Relaxed crystal structures

ThIr3Si2 (P6/mmm), relaxed in r2SCAN:
{"group": "P6/mmm", "cell": {"a": 5.552, "c": 3.736}, "sites": [["Th", "1a", 0, 0, 0], ["Si", "2c", "1/3", "2/3", 0], ["Ir", "3g", 0.5, 0, 0.5]]}

ThOs3Si2 (P6/mmm), relaxed in r2SCAN:
{"group": "P6/mmm", "cell": {"a": 5.608, "c": 3.664}, "sites": [["Th", "1a", 0, 0, 0], ["Si", "2c", "1/3", "2/3", 0], ["Os", "3g", 0.5, 0, 0.5]]}

UOs3Si2 (P6/mmm), relaxed in r2SCAN:
{"group": "P6/mmm", "cell": {"a": 5.543, "c": 3.656}, "sites": [["U", "1a", 0, 0, 0], ["Si", "2c", "1/3", "2/3", 0], ["Os", "3g", 0.5, 0, 0.5]]}

Th2Os3Ir3Si4 (P6/mmm), relaxed in r2SCAN:
{"group": "P6/mmm", "cell": {"a": 5.577, "c": 7.405}, "sites": [["Th", "2e", 0, 0, 0.2434], ["Si", "4h", "1/3", "2/3", 0.2494], ["Os", "3f", 0.5, 0, 0], ["Ir", "3g", 0.5, 0, 0.5]]}

Ta5Si4 (P6/mmm), relaxed in r2SCAN:
{"group": "P6/mmm", "cell": {"a": 9.627, "c": 3.47}, "sites": [["Ta", "1a", 0, 0, 0], ["Ta", "6l", 0.217, 0.434, 0], ["Ta", "3g", 0.5, 0, 0.5], ["Si", "6k", 0.238, 0, 0.5], ["Si", "2d", "1/3", "2/3", 0.5]]}

ThIr3Si2 (P6/mmm), relaxed in r2SCAN:
{"group": "P6/mmm", "cell": {"a": 9.305, "c": 3.968}, "sites": [["Th", "1a", 0, 0, 0], ["Th", "2d", "1/3", "2/3", 0.5], ["Si", "6l", 0.1889, 0.3778, 0], ["Ir", "3f", 0.5, 0, 0], ["Ir", "6k", 0.2856, 0, 0.5]]}

YIr3Si2 (P6/mmm), relaxed in r2SCAN:
{"group": "P6/mmm", "cell": {"a": 5.52, "c": 3.664}, "sites": [["Y", "1a", 0, 0, 0], ["Si", "2c", "1/3", "2/3", 0], ["Ir", "3g", 0.5, 0, 0.5]]}

Ta4Si3 (P6/mmm), relaxed in r2SCAN:
{"group": "P6/mmm", "cell": {"a": 4.952, "c": 5.003}, "sites": [["Ta", "2e", 0, 0, 0.2506], ["Ta", "2d", "1/3", "2/3", 0.5], ["Si", "3f", 0.5, 0, 0]]}
